Relaxed point defects in Hf3ZrO8 (P-1)

Each is one defect in a periodic cell, named by the atoms that it adds and removes. Nearby atoms may have rearranged, and its site needn't be the most stable one. Unless it was free, the lattice is the bulk crystal's, which may come from another functional.

W in place of one Zr atom (Hf24O64WZr7, charge -2), loosely relaxed in r2SCAN:
96
Lattice="1.7794 10.4583 -0.0022 -9.3587 5.2644 0.0025 -0.8717 -5.2199 10.3862" pbc="T T T"
Hf -5.567 4.179 0.222
Hf 0.443 9.379 0.221
Hf -0.381 4.15 0.307
Hf -4.725 9.392 0.253
O -2.106 0.776 0.893
O -1.211 6.008 0.931
O -6.333 6.061 0.901
O -5.412 11.302 0.865
O -8.657 7.759 1.249
O -4.466 2.498 1.25
O -4.021 5.144 1.333
O -9.133 5.168 1.325
O -3.596 7.732 1.265
O -3.112 10.356 1.32
O -8.163 10.452 1.267
O -7.773 13.014 1.255
O -6.742 3.441 1.704
O -1.683 3.364 1.681
O -0.738 8.612 1.693
O -5.92 8.71 1.735
Hf -0.883 1.546 2.378
Hf 0.033 6.729 2.379
Hf -5.175 6.836 2.396
Hf -4.234 12.004 2.367
Zr -3.345 3.723 2.818
Zr -8.459 3.756 2.818
Zr -2.452 8.945 2.816
W -7.708 8.971 2.85
O -2.639 1.786 3.461
O -1.705 7.043 3.483
O -6.902 7.135 3.472
O -5.9 12.338 3.493
O -0.255 0.097 3.864
O 0.034 2.652 3.928
O -4.939 2.76 3.948
O -4.499 5.405 3.865
O 0.554 5.362 3.91
O 1.095 7.941 3.917
O -4.041 7.98 3.944
O -3.568 10.615 3.861
O -2.17 4.446 4.326
O -7.255 4.514 4.302
O -6.37 9.697 4.348
O -1.255 9.66 4.323
Hf -7.113 11.523 4.911
Hf -3.788 1.105 4.976
Hf -2.888 6.334 4.974
Hf -8.036 6.394 4.961
Hf -1.31 -1.092 5.403
Hf -0.388 4.135 5.369
Hf -5.561 4.193 5.407
Hf -4.697 9.412 5.396
O -7.184 0.843 6.069
O -2.078 0.796 6.064
O -1.185 6.036 6.074
O -6.308 6.083 6.064
O -9.53 2.544 6.431
O -3.517 7.754 6.449
O -4.856 -0.093 6.542
O -4.405 2.535 6.451
O -9.102 5.149 6.513
O -3.985 5.127 6.523
O -8.633 7.781 6.469
O -8.2 10.375 6.535
O -2.504 -1.786 6.905
O -1.62 3.441 6.903
O -6.745 3.47 6.893
O -5.838 8.707 6.936
Zr -0.881 1.542 7.559
Zr -5.995 1.56 7.568
Zr -5.107 6.792 7.571
Zr 0.024 6.758 7.553
Hf -4.197 -1.491 8.029
Hf -3.326 3.733 8.015
Hf -8.462 3.755 8.007
Hf -7.554 8.986 8.016
O -7.713 1.877 8.681
O -2.592 1.852 8.696
O -6.819 7.114 8.68
O -1.702 7.078 8.68
O -0.214 0.132 9.042
O -0.646 -2.462 9.139
O -5.331 0.153 9.071
O -4.889 2.784 9.147
O 0.23 2.764 9.137
O -4.436 5.38 9.059
O 0.677 5.36 9.065
O -3.996 8.02 9.139
O -3.007 -0.766 9.515
O -7.25 4.491 9.467
O -2.125 4.459 9.49
O -6.362 9.726 9.503
Hf -3.769 1.1 10.186
Hf -8.903 1.157 10.177
Hf -2.884 6.341 10.171
Hf -8.021 6.368 10.177

W in place of one Zr atom (Hf24O64WZr7, charge -1, atomic moments summing to 1 μB), relaxed in r2SCAN:
96
Lattice="1.7794 10.4583 -0.0022 -9.3587 5.2644 0.0025 -0.8717 -5.2199 10.3862" pbc="T T T"
Hf -0.411 4.144 0.248
Hf -5.565 4.169 0.216
Hf -4.711 9.387 0.242
Hf 0.445 9.379 0.211
O -2.094 0.789 0.881
O -1.198 6.016 0.897
O -6.324 6.053 0.896
O -5.417 11.288 0.872
O -4.455 2.499 1.246
O -4.01 5.139 1.323
O -9.127 5.16 1.32
O -3.579 7.728 1.253
O -8.653 7.763 1.25
O -8.202 10.394 1.32
O -3.108 10.358 1.314
O -7.784 12.99 1.25
O -6.743 3.43 1.698
O -1.638 3.391 1.685
O -0.732 8.623 1.691
O -5.889 8.695 1.736
Hf -0.875 1.539 2.373
Hf 0.02 6.737 2.367
Hf -5.137 6.81 2.378
Hf -4.231 12 2.366
Zr -8.461 3.745 2.814
Zr -3.338 3.722 2.813
W -7.644 8.918 2.848
Zr -2.446 8.95 2.81
O -2.624 1.798 3.455
O -1.7 7.038 3.471
O -6.886 7.111 3.455
O -5.921 12.316 3.48
O 0.656 5.325 3.837
O -0.246 0.1 3.859
O 0.063 2.66 3.932
O -4.935 2.757 3.939
O -4.482 5.393 3.855
O 1.087 7.936 3.927
O -4.033 7.972 3.936
O -3.56 10.613 3.856
O -2.144 4.446 4.309
O -7.256 4.5 4.298
O -6.356 9.704 4.313
O -1.25 9.664 4.318
Hf -7.109 11.553 4.944
Hf -3.781 1.106 4.97
Hf -2.884 6.333 4.967
Hf -8.036 6.38 4.966
Hf -1.313 -1.087 5.402
Hf -0.393 4.135 5.376
Hf -5.558 4.184 5.402
Hf -4.69 9.405 5.387
O -1.164 6.038 6.047
O -7.184 0.839 6.055
O -2.07 0.802 6.061
O -6.304 6.08 6.05
O -9.526 2.544 6.438
O -4.404 2.533 6.443
O -3.515 7.751 6.44
O -4.861 -0.096 6.526
O -9.098 5.149 6.517
O -3.978 5.128 6.513
O -8.637 7.779 6.458
O -8.197 10.371 6.515
O -2.5 -1.787 6.903
O -1.613 3.445 6.891
O -6.741 3.468 6.892
O -5.84 8.701 6.92
Zr -0.875 1.541 7.561
Zr -5.989 1.557 7.564
Zr -5.107 6.786 7.566
Zr 0.021 6.758 7.553
Hf -4.207 -1.497 8.01
Hf -8.451 3.749 8.006
Hf -3.324 3.734 8.007
Hf -7.551 8.98 8.011
O -7.713 1.868 8.671
O -2.591 1.853 8.681
O -6.825 7.101 8.68
O -1.705 7.073 8.665
O -4.436 5.374 9.05
O -0.648 -2.468 9.136
O -5.328 0.147 9.06
O -0.209 0.129 9.055
O -4.887 2.778 9.136
O 0.234 2.759 9.132
O 0.687 5.357 9.052
O -3.996 8.012 9.131
O -3.008 -0.77 9.496
O -7.251 4.48 9.477
O -2.121 4.458 9.482
O -6.357 9.716 9.497
Hf -8.892 1.145 10.172
Hf -3.769 1.105 10.169
Hf -2.881 6.338 10.164
Hf -8.011 6.355 10.18

W in place of one Zr atom (Hf48O128WZr15, charge +2), relaxed in r2SCAN:
192
Lattice="-8.469 10.4936 0.0014 -10.2303 0.0445 10.3886 10.2664 -0.026 10.3815" pbc="T T T"
O -3.992 5.133 1.323
O -8.241 10.389 1.321
O -1.61 3.387 1.696
O -5.845 8.654 1.701
Hf -0.904 1.514 2.351
Hf -5.125 6.771 2.37
Zr -3.343 3.717 2.813
Zr -7.569 8.973 2.807
O -2.568 1.822 3.498
O -6.824 7.069 3.483
O -0.229 0.177 3.869
O -4.918 2.744 3.937
O 0.307 2.843 3.86
O -4.465 5.374 3.862
O -9.153 8.011 3.936
O -4.03 7.975 3.935
O -7.269 4.463 4.325
O -2.128 4.453 4.305
O -11.5 9.713 4.319
O -6.359 9.729 4.289
Hf -3.787 1.105 4.976
Hf 1.341 1.076 4.998
Hf -2.901 6.337 4.974
Hf -8.015 6.357 4.974
Hf -5.56 4.167 5.411
Hf -0.454 4.172 5.435
Hf -9.797 9.416 5.413
Hf -4.664 9.392 5.407
O 3.061 0.805 6.035
O -1.163 6.048 6.047
O -2.073 0.811 6.068
O -6.3 6.061 6.064
O -4.416 2.53 6.447
O 0.681 2.517 6.402
O -8.645 7.779 6.445
O -3.518 7.761 6.44
O -9.103 5.148 6.545
O -3.97 5.132 6.527
O 1.155 5.115 6.498
O -13.336 10.388 6.524
O -8.2 10.383 6.514
O -3.095 10.361 6.514
O 3.483 3.415 6.848
O -6.743 3.467 6.916
O -1.625 3.454 6.912
O -10.975 8.705 6.909
O -5.855 8.695 6.895
O -0.725 8.679 6.906
Zr -6.003 1.547 7.564
Zr -0.887 1.535 7.573
Zr 4.25 1.515 7.568
Zr -10.229 6.798 7.577
Zr -5.1 6.785 7.559
Zr 0.014 6.772 7.58
Hf -8.45 3.738 8.016
Hf -3.335 3.728 8.016
Hf 1.801 3.715 8.005
Hf -12.686 8.99 8.009
Hf -7.564 8.984 8.005
Hf -2.435 8.961 8.01
O -2.604 1.847 8.678
O 2.521 1.829 8.653
O -7.718 1.863 8.684
O -11.944 7.111 8.691
O -6.822 7.098 8.676
O -1.71 7.074 8.671
O 0.684 5.35 9.047
O -5.335 0.14 9.064
O -0.216 0.125 9.054
O 4.911 0.103 9.051
O 5.35 2.738 9.12
O -4.895 2.774 9.138
O 0.234 2.759 9.118
O -9.551 5.385 9.11
O -4.467 5.362 9.076
O -14.251 8.028 9.134
O -9.118 8.024 9.132
O -4.002 7.999 9.128
O 1.126 7.982 9.123
O -10.011 2.774 9.175
O 3.006 4.438 9.474
O -12.361 4.482 9.515
O -7.254 4.469 9.515
O -2.138 4.46 9.496
O -16.601 9.746 9.5
O -11.496 9.728 9.497
O -6.367 9.705 9.49
O -1.241 9.684 9.494
Hf -7.971 6.376 10.149
Hf -8.883 1.123 10.18
Hf -3.781 1.114 10.169
Hf 1.351 1.095 10.166
Hf 6.467 1.072 10.164
Hf -2.878 6.345 10.176
Hf 2.244 6.319 10.168
Hf -13.116 6.373 10.178
Hf 4.702 4.135 10.597
Hf -10.672 4.17 10.607
Hf -5.546 4.196 10.577
Hf -0.428 4.154 10.594
Hf -14.899 9.429 10.595
Hf -9.792 9.418 10.589
Hf -4.664 9.399 10.597
Hf 0.465 9.377 10.588
O -7.186 0.837 11.289
O -2.085 0.811 11.276
O 3.051 0.791 11.265
O 8.18 0.77 11.266
O -1.176 6.039 11.27
O 3.952 6.018 11.264
O -11.358 6.056 11.272
O -6.299 6.051 11.28
O -4.535 2.538 11.645
O 0.681 2.489 11.63
O 5.823 2.474 11.63
O -8.675 7.713 11.639
O -3.544 7.74 11.635
O 1.592 7.726 11.628
O -13.772 7.772 11.639
O -9.475 2.551 11.72
O -3.993 5.142 11.714
O 1.136 5.123 11.703
O -13.346 10.413 11.716
O -8.235 10.377 11.703
O -3.102 10.372 11.704
O -9.033 5.032 11.847
O -1.618 3.417 12.082
O 3.522 3.401 12.086
O -0.708 8.649 12.088
O -10.956 8.682 12.097
O -5.846 8.66 12.09
O -6.887 3.489 12.154
Hf -5.991 1.531 12.77
Hf -0.878 1.536 12.756
Hf 4.247 1.519 12.753
Hf -10.243 6.821 12.775
Hf -5.102 6.79 12.767
Hf 0.023 6.768 12.754
Zr -3.317 3.74 13.203
Zr 1.801 3.714 13.199
W -8.439 3.758 13.229
Zr -12.681 8.999 13.2
Zr -7.556 8.977 13.199
Zr -2.432 8.962 13.195
O -7.765 1.935 13.814
O -2.605 1.823 13.851
O 2.541 1.803 13.86
O -1.687 7.049 13.86
O -11.93 7.089 13.873
O -6.822 7.053 13.873
O -0.229 0.133 14.242
O 4.905 0.12 14.241
O -5.36 0.164 14.24
O -9.515 5.353 14.211
O 0.672 5.373 14.25
O 0.206 2.737 14.326
O -4.947 2.758 14.317
O -4.468 5.377 14.253
O -9.158 7.99 14.334
O -4.022 7.981 14.323
O -7.316 4.399 14.577
O -2.135 4.45 14.715
O -11.498 9.723 14.711
O -6.368 9.697 14.703
Hf -3.763 1.114 15.36
Hf 1.354 1.098 15.355
Hf -2.867 6.35 15.355
Hf -8.018 6.404 15.38
Hf -5.489 4.16 15.812
Hf -0.409 4.163 15.8
Hf -9.779 9.437 15.799
Hf -4.648 9.407 15.79
O -2.057 0.829 16.446
O 3.065 0.799 16.446
O -6.306 6.023 16.413
O -1.163 6.052 16.452
O -4.39 2.548 16.824
O 0.733 2.52 16.842
O -8.624 7.792 16.826
O -3.509 7.757 16.83
O -3.968 5.127 16.906
O -8.2 10.384 16.908
O -1.591 3.458 17.303
O -5.84 8.684 17.278
Zr -5.1 6.783 17.949
Zr -0.857 1.538 17.958
Hf -3.294 3.736 18.407
Hf -7.535 8.992 18.398
O -2.58 1.856 19.065
O -6.813 7.1 19.054
O -0.184 0.129 19.446
O -4.402 5.38 19.445

W in place of one Zr atom (Hf48O128WZr15, atomic moments summing to 1.9 μB), relaxed in r2SCAN:
192
Lattice="-8.469 10.4936 0.0014 -10.2303 0.0445 10.3886 10.2664 -0.026 10.3815" pbc="T T T"
O -4.006 5.134 1.325
O -8.241 10.391 1.327
O -1.627 3.398 1.7
O -5.855 8.655 1.705
Hf -0.889 1.532 2.377
Hf -5.124 6.776 2.374
Zr -3.342 3.721 2.817
Zr -7.575 8.974 2.816
O -2.599 1.807 3.481
O -6.829 7.067 3.486
O -0.24 0.133 3.867
O -4.93 2.745 3.942
O 0.185 2.726 3.921
O -4.474 5.377 3.862
O -9.161 7.996 3.941
O -4.034 7.978 3.937
O -2.148 4.44 4.322
O -7.27 4.464 4.323
O -11.506 9.707 4.327
O -6.366 9.722 4.3
Hf -3.787 1.106 4.977
Hf 1.335 1.097 4.98
Hf -2.893 6.333 4.971
Hf -8.019 6.354 4.976
Hf -0.426 4.143 5.404
Hf -5.557 4.17 5.413
Hf -9.792 9.416 5.415
Hf -4.665 9.402 5.408
O -1.17 6.042 6.046
O -2.073 0.813 6.065
O 3.055 0.802 6.054
O -6.307 6.059 6.065
O -4.415 2.529 6.449
O 0.707 2.511 6.439
O -8.648 7.777 6.447
O -3.523 7.758 6.443
O -9.102 5.145 6.529
O -3.978 5.129 6.524
O 1.145 5.104 6.514
O -13.338 10.392 6.528
O -8.211 10.379 6.523
O -3.089 10.355 6.52
O -1.62 3.447 6.906
O 3.504 3.427 6.908
O -6.746 3.463 6.907
O -10.978 8.71 6.912
O -5.856 8.696 6.898
O -0.728 8.672 6.903
Zr -0.882 1.537 7.572
Zr 4.25 1.518 7.566
Zr -6.002 1.553 7.573
Zr -10.234 6.798 7.576
Zr -5.111 6.782 7.57
Zr 0.018 6.76 7.56
Hf -8.453 3.746 8.018
Hf -3.33 3.731 8.015
Hf 1.799 3.712 8.01
Hf -12.687 8.993 8.016
Hf -7.561 8.977 8.013
Hf -2.436 8.956 8.009
O -2.603 1.847 8.682
O 2.526 1.83 8.674
O -7.72 1.866 8.687
O -11.954 7.114 8.685
O -6.832 7.098 8.678
O -1.707 7.073 8.671
O -5.338 0.142 9.065
O -0.213 0.125 9.061
O 4.916 0.106 9.057
O 5.356 2.74 9.13
O -4.896 2.776 9.14
O 0.23 2.757 9.131
O -9.568 5.388 9.071
O -4.449 5.369 9.064
O 0.682 5.353 9.056
O -14.252 8.037 9.138
O -9.128 8.023 9.136
O -4.003 8.003 9.132
O 1.122 7.985 9.129
O -10.015 2.786 9.156
O 2.995 4.441 9.495
O -12.37 4.492 9.502
O -7.252 4.481 9.49
O -2.13 4.458 9.496
O -16.61 9.745 9.502
O -11.494 9.726 9.5
O -6.365 9.706 9.495
O -1.239 9.685 9.493
Hf -8.892 1.132 10.181
Hf -3.782 1.115 10.176
Hf 1.351 1.096 10.169
Hf 6.476 1.077 10.169
Hf -2.884 6.341 10.169
Hf 2.242 6.325 10.169
Hf -13.127 6.371 10.174
Hf -8.006 6.36 10.178
Hf 4.698 4.136 10.597
Hf -10.659 4.189 10.624
Hf -5.571 4.177 10.611
Hf -0.427 4.155 10.597
Hf -14.907 9.437 10.605
Hf -9.789 9.42 10.601
Hf -4.661 9.402 10.598
Hf 0.464 9.385 10.595
O -7.198 0.829 11.293
O -2.078 0.811 11.277
O 3.055 0.793 11.271
O 8.181 0.774 11.267
O -1.179 6.039 11.272
O 3.945 6.021 11.273
O -11.416 6.067 11.278
O -6.294 6.066 11.264
O -4.471 2.518 11.646
O 0.691 2.494 11.636
O 5.816 2.475 11.634
O -3.54 7.74 11.636
O 1.585 7.727 11.634
O -13.786 7.774 11.639
O -8.665 7.758 11.638
O -9.52 2.551 11.669
O -3.989 5.141 11.71
O 1.135 5.127 11.708
O -9.08 5.153 11.725
O -13.35 10.412 11.715
O -8.227 10.391 11.71
O -3.1 10.373 11.709
O -1.606 3.417 12.089
O 3.521 3.402 12.091
O -6.783 3.465 12.111
O -0.711 8.65 12.091
O -10.96 8.676 12.091
O -5.836 8.669 12.092
Hf -0.875 1.536 12.759
Hf 4.249 1.519 12.757
Hf -6.004 1.572 12.769
Hf -10.221 6.789 12.758
Hf -5.105 6.783 12.758
Hf 0.016 6.768 12.757
W -8.48 3.716 13.203
Zr -3.323 3.736 13.203
Zr 1.8 3.715 13.2
Zr -12.678 8.996 13.2
Zr -7.557 8.976 13.201
Zr -2.433 8.961 13.201
O -2.583 1.821 13.863
O 2.542 1.803 13.863
O -7.723 1.913 13.874
O -1.69 7.049 13.864
O -11.933 7.078 13.864
O -6.805 7.076 13.865
O -0.224 0.13 14.247
O 4.902 0.121 14.246
O -5.353 0.167 14.245
O -9.563 5.339 14.212
O -4.449 5.387 14.247
O 0.669 5.368 14.247
O 0.211 2.735 14.326
O -4.912 2.755 14.322
O -9.152 7.977 14.323
O -4.02 7.984 14.326
O -7.259 4.465 14.686
O -2.126 4.453 14.708
O -11.489 9.715 14.709
O -6.363 9.701 14.708
Hf -7.994 6.337 15.338
Hf -3.766 1.115 15.36
Hf 1.356 1.095 15.359
Hf -2.877 6.343 15.361
Hf -5.56 4.173 15.78
Hf -0.414 4.16 15.798
Hf -9.772 9.416 15.797
Hf -4.649 9.407 15.797
O -2.052 0.817 16.448
O 3.068 0.803 16.45
O -6.294 6.062 16.44
O -1.163 6.05 16.452
O -4.396 2.537 16.828
O 0.729 2.518 16.836
O -8.626 7.779 16.826
O -3.506 7.765 16.832
O -3.965 5.136 16.906
O -8.196 10.379 16.909
O -1.599 3.453 17.293
O -5.835 8.698 17.291
Zr -0.86 1.54 17.956
Zr -5.094 6.785 17.951
Hf -3.306 3.742 18.397
Hf -7.541 8.984 18.397
O -2.582 1.855 19.06
O -6.812 7.102 19.063
O -0.189 0.133 19.447
O -4.423 5.379 19.447

W in place of one Zr atom (Hf48O128WZr15, charge +1, atomic moments summing to 1 μB), relaxed in r2SCAN:
192
Lattice="-8.469 10.4936 0.0014 -10.2303 0.0445 10.3886 10.2664 -0.026 10.3815" pbc="T T T"
O -3.998 5.131 1.324
O -8.24 10.39 1.326
O -1.614 3.395 1.702
O -5.848 8.654 1.704
Hf -0.891 1.528 2.365
Hf -5.121 6.774 2.373
Zr -3.338 3.72 2.817
Zr -7.57 8.975 2.812
O -2.576 1.818 3.494
O -6.825 7.069 3.485
O -0.233 0.158 3.871
O -4.921 2.745 3.94
O 0.273 2.784 3.895
O -4.467 5.376 3.863
O -9.155 8.004 3.939
O -4.029 7.977 3.938
O -2.133 4.446 4.317
O -7.268 4.465 4.323
O -11.502 9.711 4.324
O -6.36 9.728 4.296
Hf -3.783 1.106 4.978
Hf 1.337 1.084 4.994
Hf -2.895 6.336 4.971
Hf -8.016 6.356 4.977
Hf -5.557 4.169 5.414
Hf -0.439 4.159 5.422
Hf -9.793 9.417 5.415
Hf -4.661 9.398 5.408
O 3.06 0.807 6.042
O -1.165 6.044 6.049
O -2.071 0.812 6.07
O -6.303 6.06 6.067
O -4.413 2.529 6.45
O 0.694 2.512 6.423
O -8.647 7.778 6.45
O -3.52 7.76 6.442
O -9.103 5.146 6.535
O -3.973 5.132 6.525
O 1.151 5.111 6.508
O -13.338 10.39 6.526
O -8.205 10.382 6.521
O -3.091 10.36 6.519
O 3.489 3.424 6.866
O -6.746 3.461 6.907
O -1.621 3.452 6.909
O -10.976 8.708 6.911
O -5.853 8.697 6.896
O -0.729 8.675 6.907
Zr -0.884 1.536 7.576
Zr 4.251 1.519 7.565
Zr -6.001 1.551 7.571
Zr -10.231 6.797 7.579
Zr -5.108 6.784 7.569
Zr 0.015 6.767 7.573
Hf -8.45 3.743 8.017
Hf -3.333 3.732 8.015
Hf 1.799 3.715 8.008
Hf -12.685 8.991 8.015
Hf -7.559 8.98 8.012
Hf -2.437 8.96 8.012
O -2.604 1.849 8.683
O 2.525 1.832 8.664
O -7.716 1.867 8.692
O -11.948 7.113 8.691
O -6.826 7.102 8.684
O -1.707 7.075 8.674
O -5.336 0.14 9.066
O -0.214 0.125 9.061
O 4.915 0.109 9.055
O 5.355 2.739 9.124
O -4.897 2.78 9.141
O 0.234 2.76 9.126
O -9.559 5.386 9.089
O -4.456 5.366 9.071
O 0.683 5.352 9.054
O -14.251 8.03 9.136
O -9.122 8.022 9.137
O -4.001 8.003 9.133
O 1.125 7.985 9.129
O -10.01 2.781 9.17
O 3.002 4.44 9.482
O -12.357 4.486 9.515
O -7.241 4.487 9.482
O -2.133 4.46 9.496
O -16.605 9.746 9.503
O -11.493 9.728 9.5
O -6.364 9.708 9.494
O -1.239 9.687 9.495
Hf -8.885 1.13 10.184
Hf -3.782 1.115 10.174
Hf 1.352 1.095 10.169
Hf 6.475 1.076 10.171
Hf -2.882 6.342 10.173
Hf 2.245 6.323 10.17
Hf -13.116 6.368 10.178
Hf -7.994 6.363 10.17
Hf 4.701 4.135 10.596
Hf -10.647 4.18 10.63
Hf -5.567 4.188 10.594
Hf -0.429 4.154 10.597
Hf -14.901 9.43 10.602
Hf -9.789 9.418 10.599
Hf -4.662 9.401 10.598
Hf 0.465 9.382 10.595
O -7.191 0.827 11.296
O -2.083 0.81 11.279
O 3.054 0.792 11.27
O 8.185 0.775 11.272
O -1.179 6.038 11.274
O 3.95 6.019 11.269
O -11.381 6.06 11.279
O -6.296 6.059 11.273
O -4.506 2.528 11.649
O 0.687 2.492 11.635
O 5.822 2.476 11.635
O -8.668 7.74 11.641
O -3.542 7.739 11.639
O 1.589 7.726 11.633
O -13.776 7.77 11.639
O -9.498 2.549 11.698
O -3.995 5.14 11.713
O 1.135 5.126 11.705
O -13.348 10.413 11.719
O -8.229 10.385 11.71
O -3.1 10.372 11.707
O -9.025 5.096 11.768
O -1.614 3.416 12.087
O 3.524 3.401 12.088
O -6.859 3.464 12.092
O -0.709 8.649 12.09
O -10.956 8.672 12.095
O -5.84 8.663 12.093
Hf -5.996 1.55 12.765
Hf -0.877 1.535 12.759
Hf 4.249 1.518 12.757
Hf -10.221 6.796 12.765
Hf -5.105 6.787 12.763
Hf 0.019 6.768 12.757
W -8.434 3.731 13.238
Zr -3.323 3.738 13.203
Zr 1.802 3.715 13.2
Zr -12.676 8.994 13.2
Zr -7.558 8.975 13.201
Zr -2.43 8.963 13.199
O -7.74 1.923 13.843
O -2.595 1.823 13.858
O 2.542 1.803 13.864
O -1.69 7.049 13.864
O -11.923 7.082 13.869
O -6.816 7.059 13.873
O -0.226 0.132 14.247
O 4.905 0.12 14.247
O -5.357 0.168 14.239
O -9.533 5.345 14.212
O 0.67 5.371 14.249
O 0.209 2.736 14.326
O -4.937 2.761 14.319
O -4.468 5.379 14.253
O -9.154 7.983 14.334
O -4.019 7.981 14.324
O -7.315 4.435 14.639
O -2.134 4.452 14.712
O -11.492 9.721 14.711
O -6.367 9.697 14.707
Hf -3.767 1.115 15.359
Hf 1.356 1.096 15.359
Hf -2.874 6.345 15.36
Hf -8.013 6.381 15.363
Hf -5.519 4.163 15.8
Hf -0.413 4.161 15.799
Hf -9.776 9.427 15.801
Hf -4.65 9.405 15.794
O -2.056 0.823 16.449
O -6.303 6.036 16.422
O 3.068 0.799 16.452
O -1.165 6.051 16.453
O -4.394 2.548 16.822
O 0.73 2.519 16.839
O -8.625 7.785 16.829
O -3.508 7.76 16.833
O -3.971 5.125 16.904
O -8.199 10.382 16.912
O -1.594 3.455 17.299
O -5.839 8.688 17.285
Zr -5.098 6.783 17.949
Zr -0.857 1.54 17.96
Hf -3.293 3.741 18.41
Hf -7.537 8.988 18.4
O -2.579 1.856 19.065
O -6.812 7.101 19.058
O -4.409 5.38 19.445
O -0.182 0.134 19.451

W in place of one Zr atom (Hf24O64WZr7, charge +2), loosely relaxed in HSE06:
96
Lattice="1.7794 10.4583 -0.0022 -9.3587 5.2644 0.0025 -0.8717 -5.2199 10.3862" pbc="T T T"
Hf -0.45 4.13 0.218
Hf -5.562 4.16 0.211
Hf -4.676 9.416 0.189
Hf 0.437 9.365 0.193
O -2.087 0.785 0.887
O -6.317 6.046 0.907
O -1.149 6.006 0.896
O -5.434 11.26 0.897
O -7.818 12.934 1.245
O -4.452 2.505 1.251
O -9.14 5.14 1.317
O -4.001 5.139 1.331
O -8.61 7.766 1.338
O -3.665 7.755 1.259
O -3.127 10.361 1.327
O -8.175 10.243 1.464
O -6.76 3.416 1.691
O -1.617 3.375 1.689
O -0.75 8.631 1.694
O -6.031 8.702 1.768
Hf -0.905 1.51 2.349
Hf -5.119 6.75 2.385
Hf -0.02 6.786 2.385
Hf -4.237 12.014 2.375
Zr -8.455 3.739 2.811
Zr -3.329 3.713 2.809
W -7.569 8.979 2.844
Zr -2.451 8.968 2.817
O -6.891 7.173 3.435
O -2.559 1.834 3.503
O -1.715 7.065 3.482
O -5.941 12.299 3.498
O 0.72 5.311 3.817
O -0.221 0.173 3.871
O -4.904 2.75 3.933
O 0.32 2.847 3.858
O -4.474 5.385 3.855
O -4.06 7.982 3.926
O 1.086 7.965 3.943
O -3.59 10.603 3.865
O -6.446 9.632 4.173
O -7.247 4.506 4.28
O -2.131 4.465 4.3
O -1.258 9.69 4.312
Hf -3.777 1.113 4.974
Hf -8.016 6.337 5.006
Hf -2.895 6.332 4.971
Hf -7.147 11.628 4.992
Hf -1.337 -1.059 5.423
Hf -5.557 4.161 5.41
Hf -0.458 4.169 5.437
Hf -4.625 9.381 5.423
O -7.225 0.773 6.035
O -2.081 0.806 6.084
O -1.172 6.038 6.057
O -6.306 6.052 6.051
O -4.433 2.519 6.448
O -8.685 7.776 6.409
O -3.527 7.764 6.435
O -4.89 -0.112 6.521
O -9.546 2.549 6.454
O -3.991 5.131 6.523
O -9.106 5.152 6.539
O -8.215 10.38 6.498
O -5.88 8.662 6.839
O -2.504 -1.79 6.915
O -6.765 3.438 6.883
O -1.632 3.433 6.903
Zr -6.015 1.546 7.561
Zr -0.885 1.537 7.585
Zr -5.104 6.785 7.56
Zr 0.006 6.767 7.583
Hf -4.204 -1.5 8.023
Hf -8.447 3.738 8.021
Hf -3.335 3.719 8.013
Hf -7.553 8.988 8
O -7.715 1.867 8.678
O -2.588 1.854 8.699
O -6.818 7.108 8.67
O -1.705 7.083 8.68
O 0.693 5.35 9.048
O -5.312 0.146 9.062
O -0.19 0.124 9.107
O -4.892 2.767 9.132
O 0.253 2.761 9.11
O -4.464 5.359 9.074
O -4.002 7.999 9.12
O -0.646 -2.489 9.17
O -3.008 -0.765 9.511
O -7.248 4.477 9.503
O -2.135 4.467 9.487
O -6.345 9.72 9.474
Hf -7.967 6.374 10.144
Hf -8.88 1.116 10.176
Hf -3.77 1.109 10.173
Hf -2.884 6.338 10.17
